Relaxed structures: Ia-3 Ho2O3(110) on R-3m RbDyO2(10-14)

2 cells of Ho2O3(110) on 6 of RbDyO2(10-14), with [001] along [1-210]; the film is strained by +2.5% and −1.0% in the plane and −0.5% along its normal. The learned potential PET-MAD placed the film on the substrate, for up to three pairs of terminations. DFT then relaxed up to 6 Å on each side of the interface, with the rest of the substrate held and the rest of the film rigid, and the same atoms of each slab alone.

The interface (48 Dy, 80 Ho, 216 O and 48 Rb atoms), relaxed in r2SCAN+rVV10:
392
Lattice="10.3993 0 0 0 15.2262 0 0 0 51.2" pbc="T T F"
Rb 1.742 4.134 6.711
Rb 5.208 4.134 6.711
Rb 8.674 4.134 6.711
Rb 1.742 11.747 6.711
Rb 5.208 11.747 6.711
Rb 8.674 11.747 6.711
O 3.462 6.509 6.999
O 6.929 6.509 6.999
O 10.395 6.509 6.999
O 3.462 14.122 6.999
O 6.929 14.122 6.999
O 10.395 14.122 6.999
Dy 1.731 0.283 7.26
Dy 5.197 0.283 7.26
Dy 8.664 0.283 7.26
Dy 1.731 7.896 7.26
Dy 5.197 7.896 7.26
Dy 8.664 7.896 7.26
O 3.464 1.851 7.367
O 6.93 1.851 7.367
O 10.397 1.851 7.367
O 3.464 9.465 7.367
O 6.93 9.465 7.367
O 10.397 9.465 7.367
O 1.732 0.466 9.435
O 5.198 0.466 9.435
O 8.665 0.466 9.435
O 1.732 8.079 9.435
O 5.198 8.079 9.435
O 8.665 8.079 9.435
Dy 3.465 2.004 9.643
Dy 6.932 2.004 9.643
Dy 10.398 2.004 9.643
Rb 0.003 5.701 9.648
Rb 3.469 5.701 9.648
Rb 6.936 5.701 9.648
Dy 3.465 9.617 9.643
Dy 6.932 9.617 9.643
Dy 10.398 9.617 9.643
Rb 0.003 13.315 9.648
Rb 3.469 13.315 9.648
Rb 6.936 13.315 9.648
O 1.732 3.46 9.928
O 5.198 3.46 9.928
O 8.665 3.46 9.928
O 1.732 11.073 9.928
O 5.198 11.073 9.928
O 8.665 11.073 9.928
O 0 2.028 11.981
O 3.466 2.028 11.981
O 6.933 2.028 11.981
O 0 9.642 11.981
O 3.466 9.642 11.981
O 6.933 9.642 11.981
Dy 1.733 3.528 12.231
Dy 5.2 3.528 12.231
Dy 8.666 3.528 12.231
Rb 1.733 7.334 12.231
Rb 5.2 7.334 12.231
Rb 8.666 7.334 12.231
Dy 1.733 11.141 12.231
Dy 5.2 11.141 12.231
Dy 8.666 11.141 12.231
Rb 1.733 14.948 12.231
Rb 5.2 14.948 12.231
Rb 8.666 14.948 12.231
O 0 5.027 12.48
O 3.466 5.027 12.48
O 6.933 5.027 12.48
O 0 12.64 12.48
O 3.466 12.64 12.48
O 6.933 12.64 12.48
O 1.733 3.607 14.535
O 5.2 3.607 14.535
O 8.666 3.607 14.535
O 1.733 11.22 14.535
O 5.2 11.22 14.535
O 8.666 11.22 14.535
Rb 0 1.3 14.784
Rb 3.466 1.3 14.784
Rb 6.933 1.3 14.784
Dy 0 5.106 14.784
Dy 3.466 5.106 14.784
Dy 6.933 5.106 14.784
Rb 0 8.913 14.784
Rb 3.466 8.913 14.784
Rb 6.933 8.913 14.784
Dy 0 12.719 14.784
Dy 3.466 12.719 14.784
Dy 6.933 12.719 14.784
O 1.733 6.606 15.034
O 5.2 6.606 15.034
O 8.666 6.606 15.034
O 1.733 14.219 15.034
O 5.2 14.219 15.034
O 8.666 14.219 15.034
O 0 5.185 17.088
O 3.466 5.185 17.088
O 6.933 5.185 17.088
O 0 12.798 17.088
O 3.466 12.798 17.088
O 6.933 12.798 17.088
Rb 1.733 2.878 17.338
Rb 5.2 2.878 17.338
Rb 8.666 2.878 17.338
Dy 1.733 6.685 17.338
Dy 5.2 6.685 17.338
Dy 8.666 6.685 17.338
Rb 1.733 10.491 17.338
Rb 5.2 10.491 17.338
Rb 8.666 10.491 17.338
Dy 1.733 14.298 17.338
Dy 5.2 14.298 17.338
Dy 8.666 14.298 17.338
O 0 0.571 17.588
O 3.466 0.571 17.588
O 6.933 0.571 17.588
O 0 8.184 17.588
O 3.466 8.184 17.588
O 6.933 8.184 17.588
O 1.733 6.763 19.642
O 5.2 6.763 19.642
O 8.666 6.763 19.642
O 1.733 14.377 19.642
O 5.2 14.377 19.642
O 8.666 14.377 19.642
Dy 0 0.65 19.892
Dy 3.466 0.65 19.892
Dy 6.933 0.65 19.892
Rb 0 4.456 19.892
Rb 3.466 4.456 19.892
Rb 6.933 4.456 19.892
Dy 0 8.263 19.892
Dy 3.466 8.263 19.892
Dy 6.933 8.263 19.892
Rb 0 12.069 19.892
Rb 3.466 12.069 19.892
Rb 6.933 12.069 19.892
O 1.733 2.149 20.141
O 5.2 2.149 20.141
O 8.666 2.149 20.141
O 1.733 9.762 20.141
O 5.2 9.762 20.141
O 8.666 9.762 20.141
O 3.52 0.743 22.147
O 0.041 0.729 22.213
O 7.002 0.728 22.201
O 3.431 8.349 22.185
O 6.859 8.339 22.191
O 10.344 8.337 22.172
Rb 1.766 6.039 22.327
Dy 1.801 2.228 22.395
Dy 1.65 9.838 22.406
Dy 8.568 9.849 22.446
Rb 1.681 13.624 22.384
Dy 5.292 2.191 22.481
Dy 8.74 2.198 22.48
Rb 8.625 6.03 22.459
Dy 5.136 9.82 22.456
Rb 5.22 13.629 22.477
O 0.03 3.717 22.637
Rb 5.184 6.043 22.59
O 10.291 11.317 22.635
Rb 8.665 13.684 22.559
O 3.613 3.666 22.662
O 3.412 11.3 22.717
O 6.794 11.337 22.795
O 7.031 3.662 22.906
O 1.818 2.325 24.633
O 1.565 9.903 24.668
O 8.491 9.932 24.684
Rb 3.471 15.22 24.732
Dy 0.285 3.956 24.871
O 1.994 5.273 24.881
Rb 10.332 7.674 24.861
Dy 10.256 11.359 24.941
O 5.332 2.235 24.967
Dy 3.546 3.723 24.956
Rb 3.148 7.67 24.988
Dy 3.165 11.472 24.954
O 1.502 12.854 25.026
O 8.944 2.311 25.066
Rb 6.881 7.644 25.106
O 5.056 9.872 25.076
Dy 6.819 11.473 25.118
Rb 0.321 0.065 25.176
Dy 7.087 3.815 25.197
O 8.841 5.315 25.22
O 4.925 12.896 25.225
Rb 7.075 0.011 25.253
O 8.592 12.909 25.344
O 5.301 5.233 25.47
O 3.633 3.507 27.242
O 0.366 3.906 27.241
O 9.794 11.098 27.196
Ho 9.374 2.182 27.299
Ho 4.726 9.71 27.292
O 3.19 15.159 27.286
O 7.853 3.693 27.431
Ho 9.336 5.676 27.392
O 8.211 7.626 27.354
O 3.264 11.247 27.384
O 6.211 11.476 27.362
Ho 4.501 13.278 27.407
Ho 4.385 5.613 27.475
Ho 9.393 13.219 27.473
O 8.77 0.121 27.568
Ho 4.655 1.541 27.649
O 0.564 7.143 27.592
O 3.77 7.728 27.612
O 5.871 14.872 27.626
Ho 9.867 9.058 27.794
Ho 1.964 3.443 28.803
O 0.528 1.647 28.924
O 5.893 5.719 28.944
O 0.687 13.367 28.855
Ho 2.072 7.469 29.131
O 5.851 9.274 29.114
Ho 2.055 15.126 29.138
O 6.278 1.946 29.189
O 1.147 9.503 29.202
Ho 7.302 11.023 29.152
Ho 7.251 15.148 29.232
O 3.025 5.416 29.279
Ho 7.246 7.5 29.304
Ho 2.005 11.574 29.306
O 8.257 13.035 29.313
O 3.478 13.33 29.446
O 3.396 1.738 29.471
Ho 7.165 3.97 29.518
O 8.637 5.72 29.505
O 8.653 9.316 29.579
O 1.045 3.756 30.871
Ho 4.595 5.852 30.857
O 0.554 7.252 30.925
O 6.202 11.393 30.939
Ho 9.893 13.493 30.854
O 5.734 14.882 30.938
O 8.625 0.194 31.038
Ho 10.208 1.789 31.048
O 3.381 7.796 31.02
Ho 4.978 1.782 31.073
O 8.597 3.35 31.131
Ho 4.917 9.392 31.115
Ho 10.28 9.394 31.104
O 3.366 10.984 31.097
O 0.573 11.557 31.184
O 1.052 15.05 31.203
O 5.717 3.929 31.25
Ho 9.873 5.323 31.295
O 6.168 7.398 31.272
Ho 4.611 12.958 31.294
O 3.397 1.878 32.604
O 8.597 9.491 32.604
O 3.504 5.431 32.692
Ho 2.037 7.246 32.691
O 8.704 13.044 32.692
Ho 7.236 14.859 32.691
O 8.238 5.737 32.826
O 3.039 13.35 32.826
Ho 2.05 3.688 32.917
Ho 7.248 3.686 32.917
Ho 2.048 11.3 32.917
Ho 7.25 11.301 32.917
O 6.258 1.639 33.01
O 1.058 9.252 33.01
Ho 2.063 0.13 33.143
O 0.595 1.946 33.141
Ho 7.263 7.743 33.143
O 5.794 9.559 33.141
O 0.702 5.498 33.229
O 5.901 13.111 33.229
Ho 4.645 2.037 34.533
Ho 9.844 9.65 34.533
O 8.754 3.455 34.609
O 3.079 7.571 34.614
O 3.554 11.068 34.609
O 8.279 15.184 34.614
O 5.904 4.012 34.701
O 0.704 11.625 34.701
Ho 4.325 5.594 34.765
Ho 9.499 5.595 34.764
O 5.903 7.177 34.829
Ho 4.299 13.208 34.764
Ho 9.525 13.207 34.765
O 0.703 14.79 34.829
O 3.553 0.115 34.919
O 3.077 3.611 34.917
O 8.752 7.728 34.919
O 8.277 11.225 34.917
Ho 9.851 1.534 34.994
Ho 4.651 9.147 34.994
O 0.702 5.685 36.299
O 5.902 13.298 36.299
O 5.791 1.623 36.385
Ho 7.268 3.437 36.383
O 0.591 9.236 36.385
Ho 2.068 11.05 36.383
O 1.058 1.929 36.522
O 6.258 9.542 36.522
Ho 2.05 7.494 36.612
Ho 7.249 7.493 36.612
Ho 2.05 15.106 36.612
Ho 7.25 15.107 36.612
O 8.239 5.444 36.703
O 3.04 13.057 36.703
Ho 2.031 3.937 36.84
O 3.507 5.751 36.837
Ho 7.231 11.55 36.84
O 8.706 13.364 36.837
O 8.596 1.689 36.925
O 3.396 9.302 36.925
Ho 9.848 5.839 38.228
Ho 4.649 13.452 38.228
O 6.221 3.766 38.307
O 5.745 7.26 38.305
O 1.021 11.379 38.307
O 0.545 14.873 38.305
O 3.396 0.2 38.394
O 8.595 7.813 38.394
Ho 4.974 1.78 38.458
Ho 10.2 1.778 38.46
O 3.395 3.365 38.524
Ho 5 9.391 38.46
Ho 10.174 9.393 38.458
O 8.595 10.978 38.524
O 0.544 3.92 38.613
O 1.019 7.417 38.611
O 5.743 11.533 38.613
O 6.219 15.031 38.611
Ho 4.653 5.337 38.69
Ho 9.853 12.95 38.69
O 8.593 1.861 40.015
O 3.393 9.474 40.015
O 8.725 5.444 40.117
Ho 7.247 7.238 40.117
O 3.525 13.057 40.117
Ho 2.047 14.851 40.117
Ho 2.061 3.679 40.327
Ho 7.247 3.694 40.316
O 3.035 5.732 40.259
Ho 2.047 11.307 40.316
Ho 7.261 11.292 40.327
O 8.235 13.345 40.259
O 1.064 1.63 40.404
O 6.264 9.243 40.404
Ho 7.26 0.141 40.535
Ho 2.06 7.755 40.535
O 5.777 1.944 40.581
O 0.577 9.557 40.581
O 5.884 5.495 40.657
O 0.685 13.108 40.657
Ho 9.889 2.035 41.982
Ho 4.69 9.648 41.982
O 3.537 3.435 42.092
O 0.704 3.98 42.092
O 8.309 7.575 42.062
O 8.736 11.049 42.092
O 5.904 11.593 42.092
O 3.109 15.188 42.062
Ho 9.565 5.596 42.238
Ho 4.366 13.209 42.238
O 8.27 3.64 42.32
Ho 4.287 5.562 42.291
O 0.741 7.223 42.335
O 3.07 11.253 42.32
Ho 9.486 13.175 42.291
O 5.941 14.837 42.335
O 8.748 0.104 42.357
O 3.548 7.717 42.357
Ho 4.726 1.581 42.605
Ho 9.925 9.194 42.605
O 5.934 5.638 43.73
O 0.734 13.251 43.73
O 0.63 1.596 43.775
Ho 2.096 3.353 43.797
O 5.83 9.209 43.775
Ho 7.296 10.966 43.797
Ho 2.13 7.506 43.929
Ho 7.33 15.12 43.929
O 6.489 1.952 44.038
Ho 7.299 7.526 43.978
O 1.289 9.565 44.038
Ho 2.099 15.139 43.978
Ho 7.26 4.058 44.145
O 2.736 5.451 44.083
Ho 2.06 11.671 44.145
O 7.936 13.064 44.083
O 3.362 1.664 44.332
O 8.701 5.691 44.274
O 8.562 9.277 44.332
O 3.501 13.304 44.274

The strained slab of Ia-3 Ho2O3(110) alone (80 Ho and 120 O atoms), relaxed in r2SCAN+rVV10:
200
Lattice="10.3993 0 0 0 15.2262 0 0 0 30.24" pbc="T T F"
O 8.234 7.485 6.618
O 3.034 15.098 6.618
Ho 9.737 2.155 6.706
O 3.797 3.49 6.723
Ho 4.537 9.768 6.706
O 8.997 11.103 6.723
O 0.604 3.947 6.755
O 5.804 11.56 6.755
O 8.871 0.11 6.895
Ho 4.24 5.592 6.913
Ho 9.48 5.621 6.889
O 3.672 7.723 6.895
Ho 4.281 13.234 6.889
Ho 9.44 13.205 6.913
O 8.269 3.609 6.953
O 0.552 7.158 7.042
O 3.069 11.222 6.953
O 5.752 14.771 7.042
Ho 4.549 1.437 7.068
Ho 9.749 9.05 7.068
O 5.858 5.671 8.242
O 0.658 13.284 8.242
Ho 2.063 3.45 8.27
Ho 7.263 11.063 8.27
O 0.557 1.658 8.38
O 5.756 9.271 8.38
O 6.225 1.938 8.528
Ho 7.197 7.488 8.542
Ho 2.043 7.56 8.511
O 1.025 9.551 8.528
Ho 1.998 15.101 8.542
Ho 7.243 15.174 8.511
O 3.042 5.476 8.656
O 8.242 13.089 8.656
Ho 7.185 3.924 8.824
Ho 1.985 11.537 8.824
O 3.376 1.625 8.885
O 8.643 5.752 8.869
O 8.576 9.238 8.885
O 3.443 13.365 8.869
Ho 4.632 5.873 10.247
Ho 9.832 13.487 10.247
O 1.047 3.775 10.264
O 0.553 7.266 10.297
O 6.246 11.388 10.264
O 5.753 14.879 10.297
O 8.599 0.206 10.393
O 3.399 7.819 10.393
Ho 4.997 1.767 10.451
Ho 10.168 1.799 10.459
O 8.585 3.367 10.5
Ho 4.968 9.412 10.459
Ho 10.196 9.38 10.451
O 3.386 10.98 10.5
O 5.721 3.93 10.606
O 6.201 7.412 10.588
O 0.521 11.543 10.606
O 1.001 15.025 10.588
Ho 9.86 5.34 10.671
Ho 4.661 12.953 10.672
O 3.39 1.882 11.972
O 8.59 9.495 11.972
O 3.497 5.435 12.06
Ho 2.029 7.25 12.058
O 8.696 13.048 12.06
Ho 7.229 14.863 12.058
O 8.231 5.741 12.194
O 3.031 13.354 12.194
Ho 2.043 3.692 12.284
Ho 7.241 3.691 12.285
Ho 2.041 11.304 12.285
Ho 7.242 11.305 12.284
O 6.251 1.643 12.377
O 1.051 9.256 12.377
Ho 2.056 0.134 12.511
O 0.587 1.95 12.508
Ho 7.256 7.747 12.511
O 5.787 9.563 12.508
O 0.694 5.502 12.597
O 5.894 13.115 12.597
Ho 4.637 2.041 13.901
Ho 9.837 9.654 13.901
O 8.747 3.459 13.977
O 3.072 7.574 13.981
O 3.547 11.072 13.977
O 8.272 15.188 13.981
O 5.896 4.016 14.069
Ho 4.318 5.598 14.133
Ho 9.491 5.599 14.131
O 0.697 11.629 14.069
Ho 4.292 13.212 14.131
Ho 9.517 13.211 14.133
O 5.896 7.181 14.196
O 0.696 14.794 14.196
O 3.545 0.118 14.286
O 3.07 3.615 14.285
O 8.745 7.732 14.286
O 8.269 11.229 14.285
Ho 9.844 1.538 14.362
Ho 4.644 9.151 14.362
O 0.695 5.689 15.667
O 5.894 13.302 15.667
O 5.784 1.627 15.753
Ho 7.261 3.441 15.751
O 0.584 9.241 15.753
Ho 2.061 11.055 15.751
O 1.05 1.933 15.889
O 6.25 9.546 15.889
Ho 2.043 7.498 15.98
Ho 7.242 7.497 15.98
Ho 2.042 15.11 15.98
Ho 7.243 15.111 15.98
O 8.232 5.447 16.071
O 3.032 13.061 16.071
Ho 2.023 3.941 16.208
O 3.499 5.755 16.205
Ho 7.223 11.554 16.208
O 8.699 13.368 16.205
O 8.589 1.693 16.293
O 3.389 9.306 16.293
Ho 9.841 5.843 17.596
Ho 4.641 13.457 17.596
O 6.213 3.77 17.675
O 5.738 7.264 17.672
O 1.014 11.383 17.675
O 0.538 14.877 17.672
O 3.389 0.203 17.762
Ho 4.967 1.784 17.826
Ho 10.192 1.782 17.828
O 8.588 7.817 17.762
Ho 4.993 9.395 17.828
Ho 10.167 9.397 17.826
O 3.388 3.369 17.892
O 8.587 10.982 17.892
O 0.536 3.924 17.981
O 1.012 7.421 17.978
O 5.736 11.537 17.981
O 6.211 15.035 17.978
Ho 4.646 5.341 18.058
Ho 9.845 12.954 18.058
O 8.586 1.865 19.383
O 3.386 9.478 19.383
O 8.717 5.448 19.484
Ho 7.239 7.242 19.485
O 3.518 13.061 19.484
Ho 2.04 14.855 19.485
O 3.028 5.736 19.627
O 8.227 13.349 19.627
Ho 2.053 3.683 19.695
Ho 7.24 3.698 19.684
Ho 2.04 11.311 19.684
Ho 7.253 11.296 19.695
O 1.057 1.634 19.772
O 6.256 9.247 19.772
Ho 7.252 0.145 19.903
O 5.769 1.948 19.949
Ho 2.052 7.759 19.903
O 0.57 9.561 19.949
O 5.877 5.499 20.024
O 0.677 13.112 20.024
Ho 9.882 2.039 21.35
Ho 4.682 9.652 21.35
O 8.302 7.579 21.43
O 3.102 15.192 21.43
O 3.529 3.439 21.46
O 0.697 3.984 21.46
O 8.729 11.053 21.46
O 5.896 11.597 21.46
Ho 9.558 5.6 21.606
Ho 4.358 13.213 21.606
O 8.74 0.108 21.725
O 8.262 3.644 21.687
Ho 4.279 5.566 21.659
O 0.734 7.227 21.703
O 3.541 7.721 21.725
O 3.063 11.258 21.687
Ho 9.479 13.179 21.659
O 5.934 14.841 21.703
Ho 4.718 1.585 21.973
Ho 9.918 9.198 21.973
O 0.623 1.6 23.143
O 5.926 5.642 23.098
O 5.823 9.213 23.143
O 0.727 13.255 23.098
Ho 2.089 3.357 23.164
Ho 7.288 10.97 23.164
Ho 2.123 7.51 23.297
Ho 7.291 7.53 23.346
Ho 2.092 15.143 23.346
Ho 7.322 15.124 23.297
O 6.482 1.956 23.406
O 1.282 9.569 23.406
Ho 7.253 4.062 23.513
O 2.729 5.455 23.451
Ho 2.053 11.675 23.513
O 7.928 13.068 23.451
O 8.693 5.695 23.642
O 3.494 13.308 23.642
O 3.355 1.668 23.699
O 8.554 9.281 23.699
